Relaxed structures from a DFT study of P substituting for Al at the (112)[1-10] symmetric tilt grain boundary in θ-CuAl2

They can include metastable forms and reference structures, such as a clean host or a free molecule. Learned potentials proposed many of the starting structures, and made any amorphous part.

A periodic cell (Al91Cu46P), relaxed in r2SCAN with the first 26 atoms held:
138
Lattice="8.4873 4.8752 0 0 9.7504 0 0 0 24.1337" pbc="T T T"
Cu 2.206 10.492 0.028
Al 5.259 6.214 0.235
Cu 5.397 8.657 0.212
Al 5.373 11.349 0.301
Al 1.018 3.475 0.866
Al 1.043 8.431 1.056
Cu 7.33 7.245 1.544
Cu 3.241 7.186 1.645
Cu 7.439 12.091 1.563
Cu 3.236 2.311 1.651
Al 3.938 4.649 1.85
Al 6.684 4.675 1.794
Al 3.839 9.618 1.832
Al 6.823 9.653 1.849
Cu 1.075 7.252 22.241
Cu 5.279 7.357 22.188
Al 4.603 9.841 22.171
Cu 5.276 12.266 22.185
Cu 1.073 2.346 22.286
Al 7.438 8.477 22.813
Al 7.352 13.242 23.09
Al 3.236 3.047 23.456
Al 3.141 7.976 23.458
Al 8.261 5.855 23.911
Al 8.46 10.733 23.936
Cu 2.489 5.522 24.067
Al 1.087 1.111 2.408
Al 1.133 5.879 2.395
Al 5.328 7.28 3.092
Al 5.347 12.115 3.079
Cu 7.46 6.021 3.747
Al 2.426 3.522 3.823
Cu 3.237 5.991 3.814
Al 2.446 8.393 3.829
Al 8.253 8.411 3.778
Cu 3.222 10.882 3.832
Cu 7.492 10.913 3.799
Al 8.256 13.31 3.772
Al 5.36 4.718 4.464
Al 5.354 9.597 4.466
Al 1.099 1.196 5.225
Al 1.121 6.063 5.219
Al 4.004 2.349 5.897
Cu 3.239 4.787 5.897
Cu 7.482 4.804 5.854
Al 4.008 7.232 5.894
Al 6.724 7.242 5.858
Cu 3.235 9.668 5.899
Cu 7.48 9.685 5.861
Al 6.713 12.128 5.882
Al 1.114 3.536 6.528
Al 1.116 8.417 6.519
Al 5.372 4.857 7.291
Al 5.357 9.741 7.293
Cu 7.5 8.465 7.928
Al 8.304 10.961 7.932
Cu 3.234 3.579 7.972
Al 2.477 6.028 7.984
Al 8.261 6.057 7.952
Cu 3.228 8.46 7.985
Al 2.446 10.922 7.989
Cu 7.508 13.356 7.971
Al 5.374 7.202 8.584
Al 5.363 12.101 8.611
Al 1.107 3.672 9.334
Al 1.13 8.424 9.338
Al 6.741 9.818 9.802
Al 6.67 4.862 9.918
Al 4.01 9.719 9.981
Cu 3.232 2.371 10.121
Al 3.904 4.798 10.062
Cu 3.263 7.226 10.094
Cu 7.467 7.275 10.11
Cu 7.47 12.162 10.172
Al 1.122 6.016 10.786
Al 1.188 1.63 11.237
Al 5.4 6.725 11.345
Al 5.304 11.724 11.36
P 0.661 9.121 11.638
Al 8.31 8.763 11.868
Cu 5.833 9.221 11.94
Al 3.239 8.468 12.249
Cu 3.19 6.012 12.324
Cu 6.944 13.609 12.252
Al 3.13 3.373 12.387
Al 7.401 11.122 12.997
Al 7.449 6.214 13.204
Cu 1.054 7.563 13.461
Cu 1.038 2.626 13.632
Al 4.952 5.026 13.684
Al 1.463 5.108 13.738
Cu 5.251 7.493 13.676
Cu 5.243 12.366 13.71
Al 4.537 10.027 13.911
Al 1.855 10.056 13.889
Al 7.323 8.786 14.49
Al 7.368 13.546 14.649
Al 3.117 7.377 15.024
Al 3.13 2.556 15.177
Al 0.22 1.365 15.842
Cu 1.004 3.799 15.815
Al 0.227 6.263 15.847
Cu 1.039 8.633 15.776
Cu 5.204 3.815 15.884
Al 6.01 6.265 15.885
Cu 5.222 8.655 15.869
Al 6.035 11.145 15.891
Al 3.112 5.122 16.507
Al 3.121 9.928 16.523
Al 7.361 8.576 17.28
Al 7.36 13.442 17.343
Al 1.764 2.513 17.919
Cu 1.004 4.948 17.922
Al 1.765 7.389 17.912
Cu 0.997 9.821 17.9
Cu 5.236 4.975 17.975
Al 4.467 7.412 17.963
Cu 5.242 9.854 17.963
Al 4.467 12.291 17.961
Al 7.372 6.232 18.585
Al 7.373 11.088 18.6
Al 3.123 4.875 19.363
Al 3.115 9.742 19.351
Cu 1.002 1.255 20.01
Al 0.196 3.635 19.979
Cu 0.999 6.134 20.01
Al 0.213 8.517 19.997
Al 6.029 3.699 20.052
Cu 5.249 6.173 20.051
Al 6.017 8.584 20.056
Cu 5.245 11.028 20.063
Al 3.123 2.517 20.694
Al 3.125 7.407 20.685
Al 7.38 5.942 21.373
Al 7.39 10.929 21.396
Al 1.72 4.753 21.907
Al 1.756 9.662 21.92
Al 4.536 4.933 22.074

A periodic cell (Al91Cu46P), relaxed in r2SCAN with the first 26 atoms held:
138
Lattice="8.4873 4.8752 0 0 9.7504 0 0 0 24.1337" pbc="T T T"
Cu 2.206 10.492 0.028
Al 5.259 6.214 0.235
Cu 5.397 8.657 0.212
Al 5.373 11.349 0.301
Al 1.018 3.475 0.866
Al 1.043 8.431 1.056
Cu 7.33 7.245 1.544
Cu 3.241 7.186 1.645
Cu 7.439 12.091 1.563
Cu 3.236 2.311 1.651
Al 3.938 4.649 1.85
Al 6.684 4.675 1.794
Al 3.839 9.618 1.832
Al 6.823 9.653 1.849
Cu 1.075 7.252 22.241
Cu 5.279 7.357 22.188
Al 4.603 9.841 22.171
Cu 5.276 12.266 22.185
Cu 1.073 2.346 22.286
Al 7.438 8.477 22.813
Al 7.352 13.242 23.09
Al 3.236 3.047 23.456
Al 3.141 7.976 23.458
Al 8.261 5.855 23.911
Al 8.46 10.733 23.936
Cu 2.489 5.522 24.067
Al 1.091 1.107 2.41
Al 1.132 5.883 2.397
Al 5.325 7.296 3.087
Al 5.347 12.125 3.079
Cu 7.454 6.045 3.74
Al 2.426 3.535 3.834
Cu 3.234 6.006 3.816
Al 2.447 8.408 3.837
Al 8.254 8.429 3.787
Cu 3.228 10.892 3.842
Cu 7.497 10.931 3.797
Al 8.263 13.334 3.765
Al 5.356 4.738 4.462
Al 5.356 9.611 4.474
Al 1.103 1.232 5.217
Al 1.123 6.102 5.23
Cu 7.485 4.855 5.84
Al 4.003 2.388 5.902
Cu 3.236 4.815 5.912
Al 3.994 7.256 5.917
Al 6.706 7.285 5.866
Cu 3.238 9.695 5.927
Cu 7.479 9.718 5.865
Al 6.712 12.168 5.856
Al 1.116 3.578 6.543
Al 1.117 8.448 6.522
Al 5.364 4.936 7.287
Al 5.366 9.783 7.306
Al 8.285 6.14 7.923
Al 8.296 11.024 7.915
Cu 7.49 13.405 7.926
Cu 3.249 3.639 8.02
Al 2.466 6.073 8.001
Cu 3.233 8.496 8.034
Cu 7.497 8.526 7.952
Al 2.452 10.97 7.99
Al 5.359 7.258 8.64
Al 5.368 12.135 8.592
Al 1.093 8.66 9.305
Al 1.101 3.773 9.35
Al 6.73 4.966 9.83
Al 6.774 9.898 9.843
Al 3.985 9.741 10.024
Cu 3.209 2.373 10.123
Cu 3.199 7.241 10.137
Al 3.828 4.796 10.199
Cu 7.42 7.381 10.166
Cu 7.433 12.286 10.17
Al 1.049 6.174 10.929
Al 1.098 1.367 10.951
Al 5.312 11.67 11.348
Al 5.363 6.617 11.377
Al 0.182 8.758 11.829
Al 0.007 3.87 11.877
Cu 6.026 9.134 12.024
Cu 6.246 4.189 12.079
P 3.617 8.707 12.257
Al 3.101 3.134 12.395
Cu 3.086 6.438 12.494
Al 7.39 11.105 13.045
Al 7.426 6.213 13.116
Cu 1.044 2.509 13.626
Cu 1.011 7.37 13.654
Cu 5.217 7.44 13.718
Al 1.781 9.873 13.727
Cu 5.231 12.351 13.71
Al 1.653 4.981 13.821
Al 4.569 5.014 13.875
Al 4.576 10.046 14.018
Al 7.336 8.702 14.489
Al 7.365 13.548 14.468
Al 3.122 2.494 15.157
Al 3.119 7.29 15.214
Al 0.235 1.299 15.798
Cu 1 3.711 15.834
Al 0.241 6.179 15.84
Cu 1.029 8.6 15.78
Cu 5.248 3.756 15.895
Al 6.035 6.22 15.902
Cu 5.229 8.616 15.893
Al 6.088 11.126 15.947
Al 3.125 9.89 16.506
Al 3.123 4.99 16.563
Al 7.36 8.53 17.289
Al 7.383 13.414 17.283
Al 1.771 2.47 17.923
Cu 0.996 4.904 17.93
Al 1.764 7.345 17.919
Cu 1.014 9.784 17.887
Cu 5.253 4.936 17.984
Al 4.48 7.376 17.976
Cu 5.244 9.825 17.977
Al 4.473 12.263 17.98
Al 7.38 6.188 18.58
Al 7.38 11.061 18.598
Al 3.13 4.851 19.377
Al 3.122 9.726 19.354
Cu 1.001 1.229 19.999
Al 0.198 3.608 19.989
Cu 1 6.113 20.009
Al 0.219 8.499 19.987
Al 6.042 3.681 20.051
Cu 5.259 6.151 20.058
Al 6.024 8.566 20.067
Cu 5.254 11.012 20.072
Al 3.121 2.498 20.69
Al 3.129 7.392 20.683
Al 7.386 5.937 21.373
Al 7.394 10.923 21.401
Al 1.723 4.747 21.909
Al 1.754 9.656 21.919
Al 4.54 4.928 22.079

A periodic cell (Al91Cu46P), relaxed in r2SCAN with the first 26 atoms held:
138
Lattice="8.4873 4.8752 0 0 9.7504 0 0 0 24.1337" pbc="T T T"
Cu 2.206 10.492 0.028
Al 5.259 6.214 0.235
Cu 5.397 8.657 0.212
Al 5.373 11.349 0.301
Al 1.018 3.475 0.866
Al 1.043 8.431 1.056
Cu 7.33 7.245 1.544
Cu 3.241 7.186 1.645
Cu 7.439 12.091 1.563
Cu 3.236 2.311 1.651
Al 3.938 4.649 1.85
Al 6.684 4.675 1.794
Al 3.839 9.618 1.832
Al 6.823 9.653 1.849
Cu 1.075 7.252 22.241
Cu 5.279 7.357 22.188
Al 4.603 9.841 22.171
Cu 5.276 12.266 22.185
Cu 1.073 2.346 22.286
Al 7.438 8.477 22.813
Al 7.352 13.242 23.09
Al 3.236 3.047 23.456
Al 3.141 7.976 23.458
Al 8.261 5.855 23.911
Al 8.46 10.733 23.936
Cu 2.489 5.522 24.067
Al 1.09 1.106 2.406
Al 1.135 5.882 2.399
Al 5.322 7.293 3.091
Al 5.348 12.128 3.074
Cu 7.451 6.038 3.737
Al 2.429 3.539 3.827
Cu 3.235 6.001 3.814
Al 2.45 8.406 3.837
Al 8.254 8.425 3.779
Cu 3.224 10.892 3.838
Cu 7.501 10.931 3.793
Al 8.263 13.33 3.765
Al 5.35 4.735 4.463
Al 5.357 9.615 4.462
Al 1.093 1.226 5.203
Al 1.125 6.107 5.24
Cu 7.474 4.831 5.835
Al 4.012 2.393 5.88
Cu 3.233 4.82 5.923
Al 3.987 7.253 5.914
Al 6.706 7.273 5.859
Cu 3.246 9.684 5.92
Cu 7.481 9.706 5.853
Al 6.708 12.15 5.863
Al 1.109 3.575 6.529
Al 1.117 8.457 6.535
Al 5.366 4.892 7.294
Al 5.38 9.786 7.274
Al 8.271 6.13 7.88
Al 2.419 10.992 7.877
Al 8.251 10.971 7.938
Cu 7.469 13.372 7.943
Cu 3.241 3.603 8.02
Al 2.437 6.06 7.993
Cu 7.489 8.516 7.95
Cu 3.268 8.524 8.059
Al 5.377 7.217 8.601
Al 5.366 12.117 8.638
Al 1.017 8.372 9.276
Al 1.095 3.749 9.361
Al 6.831 4.98 9.868
Al 6.679 9.829 9.854
Cu 3.164 2.342 10.127
Al 3.969 4.749 10.105
Cu 3.247 7.145 10.094
P 2.828 9.751 10.143
Cu 7.468 7.37 10.153
Cu 7.389 12.239 10.258
Al 1.057 6.164 10.944
Al 1.038 1.443 11.239
Al 5.401 6.701 11.37
Al 5.165 11.398 11.401
Al 0.002 3.907 11.897
Al 0.011 8.793 11.939
Cu 5.986 4.125 11.963
Cu 6.045 9.114 12.109
Al 3.346 8.527 12.21
Cu 3.16 6.072 12.332
Al 3.16 3.29 12.381
Al 7.43 11.159 12.98
Al 7.384 6.178 13.222
Cu 1.05 2.54 13.64
Cu 1.151 7.402 13.571
Cu 5.216 7.426 13.727
Cu 5.242 12.321 13.731
Al 1.776 9.927 13.839
Al 1.668 4.991 13.886
Al 4.615 5.012 13.964
Al 4.515 10.007 13.967
Al 7.341 8.743 14.481
Al 7.378 13.505 14.501
Al 3.136 2.51 15.165
Al 3.144 7.324 15.154
Al 0.252 1.305 15.843
Al 0.241 6.202 15.841
Cu 1.037 8.582 15.808
Cu 0.999 3.713 15.855
Cu 5.27 3.734 15.922
Al 6.066 6.232 15.921
Cu 5.239 8.625 15.889
Al 6.065 11.1 15.912
Al 3.137 5.019 16.549
Al 3.128 9.894 16.533
Al 7.366 8.537 17.295
Al 7.401 13.405 17.298
Al 1.778 2.473 17.937
Cu 1.009 4.913 17.93
Al 1.78 7.348 17.931
Cu 1.019 9.784 17.914
Cu 5.264 4.941 17.983
Al 4.484 7.378 17.977
Cu 5.248 9.821 17.981
Al 4.484 12.256 17.983
Al 7.388 6.19 18.59
Al 7.384 11.06 18.599
Al 3.138 4.853 19.371
Al 3.13 9.727 19.364
Cu 1.006 1.234 20.014
Al 0.203 3.612 19.994
Cu 1.005 6.112 20.013
Al 0.221 8.498 19.999
Al 6.045 3.682 20.061
Cu 5.264 6.15 20.06
Al 6.027 8.565 20.067
Cu 5.261 11.013 20.072
Al 3.129 2.501 20.69
Al 3.131 7.388 20.687
Al 7.388 5.936 21.379
Al 7.395 10.927 21.402
Al 1.73 4.748 21.908
Al 1.756 9.657 21.924
Al 4.545 4.927 22.082

A periodic cell (Al91Cu46P), relaxed in r2SCAN with the first 26 atoms held:
138
Lattice="8.4873 4.8752 0 0 9.7504 0 0 0 24.1337" pbc="T T T"
Cu 2.206 10.492 0.028
Al 5.259 6.214 0.235
Cu 5.397 8.657 0.212
Al 5.373 11.349 0.301
Al 1.018 3.475 0.866
Al 1.043 8.431 1.056
Cu 7.33 7.245 1.544
Cu 3.241 7.186 1.645
Cu 7.439 12.091 1.563
Cu 3.236 2.311 1.651
Al 3.938 4.649 1.85
Al 6.684 4.675 1.794
Al 3.839 9.618 1.832
Al 6.823 9.653 1.849
Cu 1.075 7.252 22.241
Cu 5.279 7.357 22.188
Al 4.603 9.841 22.171
Cu 5.276 12.266 22.185
Cu 1.073 2.346 22.286
Al 7.438 8.477 22.813
Al 7.352 13.242 23.09
Al 3.236 3.047 23.456
Al 3.141 7.976 23.458
Al 8.261 5.855 23.911
Al 8.46 10.733 23.936
Cu 2.489 5.522 24.067
Al 1.089 1.106 2.407
Al 1.13 5.881 2.385
Al 5.325 7.284 3.084
Al 5.344 12.116 3.072
Cu 7.457 6.029 3.742
Al 2.42 3.522 3.826
Cu 3.224 5.992 3.812
Al 2.438 8.398 3.817
Al 8.254 8.414 3.775
Cu 3.22 10.887 3.837
Cu 7.498 10.922 3.792
Al 8.257 13.321 3.758
Al 5.346 4.721 4.442
Al 5.358 9.604 4.451
Al 1.099 1.207 5.22
Al 1.118 6.075 5.215
Cu 7.468 4.819 5.831
Al 6.684 7.273 5.834
Al 4.026 2.374 5.884
Cu 3.221 4.784 5.907
Al 3.989 7.229 5.884
Cu 3.248 9.665 5.885
Cu 7.478 9.688 5.85
Al 6.712 12.139 5.855
Al 1.104 3.531 6.55
Al 1.111 8.428 6.497
Al 5.338 4.871 7.256
Al 5.377 9.763 7.303
Al 8.211 6.088 7.878
Cu 7.489 8.504 7.946
Al 2.538 10.912 7.936
Al 8.281 10.988 7.893
Cu 7.477 13.352 7.929
Cu 3.204 3.593 8.02
Al 2.477 6.054 7.987
Cu 3.258 8.457 7.973
Al 5.386 7.211 8.6
Al 5.336 12.102 8.631
Al 1.117 8.433 9.227
Al 1.071 3.905 9.355
Al 6.516 4.888 9.769
Al 6.85 9.881 9.899
Al 4.11 9.654 9.973
P 1.049 1.108 10.064
Cu 3.233 7.264 10.132
Cu 7.505 7.257 10.117
Cu 3.094 2.288 10.156
Al 3.768 4.771 10.174
Cu 7.432 12.327 10.268
Al 1.062 6.224 10.983
Al 5.392 6.695 11.387
Al 5.205 11.665 11.385
Al 0.289 9.066 11.758
Al 8.459 8.703 11.907
Cu 5.919 9.207 12.03
Cu 6.352 4.188 12.112
Al 3.218 8.496 12.28
Al 3.054 3.287 12.425
Cu 3.147 6.057 12.365
Al 7.438 11.188 12.894
Al 7.43 6.256 13.233
Cu 1.112 7.463 13.549
Cu 1.007 2.615 13.732
Cu 5.217 7.487 13.709
Cu 5.251 12.355 13.723
Al 1.599 5.043 13.891
Al 4.678 5.027 13.896
Al 1.779 10.033 13.869
Al 4.499 10.032 13.959
Al 7.324 8.83 14.484
Al 7.391 13.524 14.485
Al 3.131 7.368 15.11
Al 3.128 2.544 15.175
Cu 1.024 8.623 15.795
Al 0.22 1.344 15.873
Cu 0.988 3.765 15.895
Cu 5.249 3.769 15.914
Al 0.226 6.247 15.87
Al 6.028 6.256 15.902
Cu 5.237 8.652 15.893
Al 6.045 11.13 15.915
Al 3.13 5.076 16.546
Al 3.122 9.921 16.531
Al 7.355 8.569 17.307
Al 7.385 13.429 17.291
Al 1.768 7.378 17.929
Cu 1.006 9.807 17.915
Al 1.782 2.498 17.954
Cu 1.007 4.943 17.951
Cu 5.253 4.962 17.982
Al 4.472 7.399 17.975
Cu 5.244 9.843 17.985
Al 4.479 12.277 17.979
Al 7.379 6.211 18.593
Al 7.376 11.091 18.606
Al 3.133 4.871 19.379
Al 3.123 9.737 19.36
Cu 1.001 1.246 20.017
Al 0.198 3.627 20.003
Cu 1.001 6.129 20.022
Al 0.215 8.512 20
Al 6.038 3.693 20.058
Cu 5.258 6.163 20.058
Al 6.024 8.576 20.066
Cu 5.253 11.023 20.075
Al 3.125 2.513 20.694
Al 3.131 7.402 20.689
Al 7.381 5.936 21.382
Al 7.392 10.931 21.404
Al 1.723 4.751 21.915
Al 1.762 9.658 21.92
Al 4.54 4.929 22.079

A periodic cell (Al91Cu46P), relaxed in r2SCAN with the first 26 atoms held:
138
Lattice="8.4873 4.8752 0 0 9.7504 0 0 0 24.1337" pbc="T T T"
Cu 2.206 10.492 0.028
Al 5.259 6.214 0.235
Cu 5.397 8.657 0.212
Al 5.373 11.349 0.301
Al 1.018 3.475 0.866
Al 1.043 8.431 1.056
Cu 7.33 7.245 1.544
Cu 3.241 7.186 1.645
Cu 7.439 12.091 1.563
Cu 3.236 2.311 1.651
Al 3.938 4.649 1.85
Al 6.684 4.675 1.794
Al 3.839 9.618 1.832
Al 6.823 9.653 1.849
Cu 1.075 7.252 22.241
Cu 5.279 7.357 22.188
Al 4.603 9.841 22.171
Cu 5.276 12.266 22.185
Cu 1.073 2.346 22.286
Al 7.438 8.477 22.813
Al 7.352 13.242 23.09
Al 3.236 3.047 23.456
Al 3.141 7.976 23.458
Al 8.261 5.855 23.911
Al 8.46 10.733 23.936
Cu 2.489 5.522 24.067
Al 1.087 1.108 2.403
Al 1.134 5.878 2.394
Al 5.323 7.278 3.087
Al 5.352 12.114 3.076
Cu 7.461 6.027 3.744
Al 2.426 3.521 3.82
Cu 3.233 5.991 3.817
Al 2.441 8.39 3.828
Al 8.255 8.415 3.775
Cu 3.22 10.879 3.835
Cu 7.499 10.914 3.797
Al 8.259 13.313 3.764
Al 5.365 4.721 4.456
Al 5.353 9.595 4.452
Al 1.105 1.197 5.214
Al 1.122 6.066 5.224
Cu 7.487 4.813 5.844
Al 4.008 2.352 5.886
Cu 3.258 4.773 5.89
Al 4.027 7.233 5.886
Al 6.72 7.254 5.86
Cu 3.235 9.656 5.904
Cu 7.469 9.678 5.851
Al 6.693 12.145 5.851
Al 1.117 3.554 6.521
Al 1.115 8.394 6.544
Al 5.387 4.885 7.31
Al 5.346 9.737 7.284
Al 2.527 6.016 7.946
Al 8.287 6.112 7.894
Al 8.242 10.973 7.873
Cu 3.261 3.579 7.992
Cu 3.22 8.445 8.001
Cu 7.497 8.472 7.951
Al 2.492 10.927 7.965
Cu 7.506 13.371 7.959
Al 5.407 12.092 8.608
Al 5.362 7.217 8.658
Al 1.122 3.571 9.278
Al 1.099 8.883 9.331
Al 6.607 9.817 9.769
Al 6.836 4.996 9.901
Cu 3.236 2.316 10.119
Al 4.089 4.677 10.06
Cu 3.138 7.213 10.112
Al 3.856 9.649 10.118
P 1.07 5.926 10.17
Cu 7.548 12.179 10.209
Cu 7.428 7.437 10.291
Al 1.154 1.473 11.165
Al 5.242 6.681 11.422
Al 5.311 11.593 11.388
Al 0.165 4.152 11.855
Al 0.212 8.796 11.887
Cu 2.764 5.763 12.007
Cu 6.125 9.141 12.041
Cu 6.224 4.191 12.091
Al 3.108 3.246 12.375
Al 3.158 8.256 12.404
Al 7.435 6.295 12.997
Al 7.421 11.233 13.121
Cu 1.025 2.607 13.646
Cu 1.107 7.446 13.696
Cu 5.271 7.519 13.739
Cu 5.211 12.393 13.719
Al 4.541 5.131 13.832
Al 1.79 10.006 13.858
Al 4.535 10.011 13.857
Al 1.729 5.058 14.021
Al 7.365 8.767 14.468
Al 7.363 13.672 14.478
Al 3.123 2.554 15.143
Al 3.16 7.418 15.202
Al 0.213 1.35 15.843
Cu 1.008 8.656 15.838
Cu 0.974 3.735 15.88
Cu 5.239 3.806 15.879
Al 0.198 6.261 15.883
Al 6.016 6.272 15.881
Cu 5.246 8.695 15.892
Al 6.019 11.153 15.872
Al 3.125 5.065 16.537
Al 3.123 9.957 16.539
Al 7.354 8.571 17.301
Al 7.362 13.447 17.287
Al 1.775 2.5 17.944
Cu 1.005 4.952 17.936
Al 1.77 7.393 17.942
Cu 0.996 9.824 17.928
Cu 5.241 4.976 17.965
Al 4.483 7.422 17.965
Cu 5.249 9.867 17.98
Al 4.473 12.294 17.964
Al 7.37 6.226 18.592
Al 7.374 11.099 18.603
Al 3.128 4.865 19.376
Al 3.121 9.752 19.36
Cu 0.995 1.255 20.021
Al 0.194 3.633 19.993
Al 6.028 3.699 20.047
Cu 0.998 6.134 20.017
Cu 5.249 6.169 20.05
Al 0.205 8.519 20.004
Al 6.022 8.585 20.066
Cu 5.25 11.033 20.072
Al 3.122 2.518 20.693
Al 3.127 7.41 20.686
Al 7.373 5.944 21.378
Al 7.39 10.925 21.404
Al 1.724 4.752 21.909
Al 1.754 9.661 21.924
Al 4.535 4.932 22.076

A periodic cell (Al91Cu46P), relaxed in r2SCAN with the first 26 atoms held:
138
Lattice="8.4873 4.8752 0 0 9.7504 0 0 0 24.1337" pbc="T T T"
Cu 2.206 10.492 0.028
Al 5.259 6.214 0.235
Cu 5.397 8.657 0.212
Al 5.373 11.349 0.301
Al 1.018 3.475 0.866
Al 1.043 8.431 1.056
Cu 7.33 7.245 1.544
Cu 3.241 7.186 1.645
Cu 7.439 12.091 1.563
Cu 3.236 2.311 1.651
Al 3.938 4.649 1.85
Al 6.684 4.675 1.794
Al 3.839 9.618 1.832
Al 6.823 9.653 1.849
Cu 1.075 7.252 22.241
Cu 5.279 7.357 22.188
Al 4.603 9.841 22.171
Cu 5.276 12.266 22.185
Cu 1.073 2.346 22.286
Al 7.438 8.477 22.813
Al 7.352 13.242 23.09
Al 3.236 3.047 23.456
Al 3.141 7.976 23.458
Al 8.261 5.855 23.911
Al 8.46 10.733 23.936
Cu 2.489 5.522 24.067
Al 1.082 1.109 2.409
Al 1.127 5.881 2.394
Al 5.32 7.295 3.09
Al 5.34 12.127 3.078
Cu 7.445 6.041 3.743
Al 2.417 3.534 3.822
Cu 3.223 6.003 3.814
Al 2.433 8.406 3.825
Al 8.243 8.427 3.789
Cu 3.216 10.894 3.838
Cu 7.484 10.931 3.796
Al 8.25 13.331 3.771
Al 5.344 4.735 4.46
Al 5.343 9.61 4.469
Al 1.087 1.223 5.218
Al 1.108 6.098 5.227
Cu 7.466 4.845 5.847
Al 3.986 2.376 5.902
Cu 3.218 4.809 5.908
Al 3.983 7.249 5.9
Al 6.699 7.278 5.865
Cu 3.215 9.688 5.909
Cu 7.461 9.718 5.865
Al 6.694 12.16 5.867
Al 1.09 3.563 6.522
Al 1.088 8.441 6.523
Al 5.347 4.902 7.28
Al 5.336 9.779 7.303
Al 8.258 6.128 7.937
Cu 7.465 8.52 7.949
Al 8.256 11.008 7.936
Cu 7.459 13.387 7.945
Cu 3.221 3.611 7.996
Al 2.442 6.067 7.988
Cu 3.215 8.48 7.996
Al 2.44 10.939 8
Al 5.334 7.237 8.606
Al 5.348 12.115 8.621
Al 1.088 3.749 9.302
Al 1.07 8.58 9.301
Al 6.713 4.973 9.848
Al 6.71 9.858 9.853
Cu 3.211 2.364 10.119
Al 3.866 4.79 10.1
Cu 3.187 7.252 10.125
Al 3.865 9.674 10.076
Cu 7.391 7.379 10.176
Cu 7.396 12.263 10.237
Al 1.092 1.29 10.761
Al 1.048 6.16 10.835
Al 5.285 6.692 11.351
Al 5.243 11.51 11.407
Al 0.2 3.8 11.835
Al 0.197 8.789 11.886
Cu 6.226 4.112 12.052
Cu 6.241 8.978 12.066
Cu 3.112 6.037 12.341
Al 2.934 8.516 12.35
Al 3.164 3.308 12.353
Al 7.435 6.244 12.931
Al 7.461 11.07 12.944
Cu 1.115 2.43 13.648
Cu 1.099 7.277 13.575
Cu 5.179 7.432 13.686
Cu 5.256 12.306 13.719
Al 4.713 9.929 13.825
Al 1.702 4.914 13.93
Al 4.678 5.002 13.89
P 2.248 10.249 14.323
Al 7.388 13.511 14.433
Al 7.383 8.631 14.466
Al 3.157 7.262 15.127
Al 3.192 2.617 15.21
Cu 1.084 8.656 15.694
Al 0.259 6.217 15.817
Al 0.173 1.311 15.857
Cu 0.993 3.692 15.876
Cu 5.301 3.738 15.904
Al 6.012 6.232 15.896
Cu 5.252 8.624 15.872
Al 6.085 11.087 15.872
Al 3.145 5.033 16.566
Al 3.172 9.844 16.625
Al 7.375 8.541 17.295
Al 7.424 13.423 17.257
Al 1.784 2.469 17.932
Cu 1.017 4.945 17.923
Al 1.785 7.378 17.909
Cu 1.026 9.786 17.904
Cu 5.267 4.934 17.978
Al 4.496 7.381 17.976
Cu 5.283 9.827 17.972
Al 4.488 12.26 17.97
Al 7.394 6.193 18.587
Al 7.399 11.089 18.589
Al 3.141 4.859 19.376
Al 3.137 9.721 19.396
Cu 1.012 1.241 20.011
Al 0.214 3.624 19.99
Cu 1.015 6.117 20.016
Al 0.228 8.502 19.983
Al 6.052 3.68 20.057
Cu 5.272 6.151 20.054
Al 6.042 8.566 20.071
Cu 5.261 11.014 20.064
Al 3.13 2.506 20.688
Al 3.137 7.383 20.698
Al 7.393 5.941 21.373
Al 7.399 10.927 21.394
Al 1.725 4.747 21.915
Al 1.746 9.655 21.93
Al 4.551 4.926 22.078
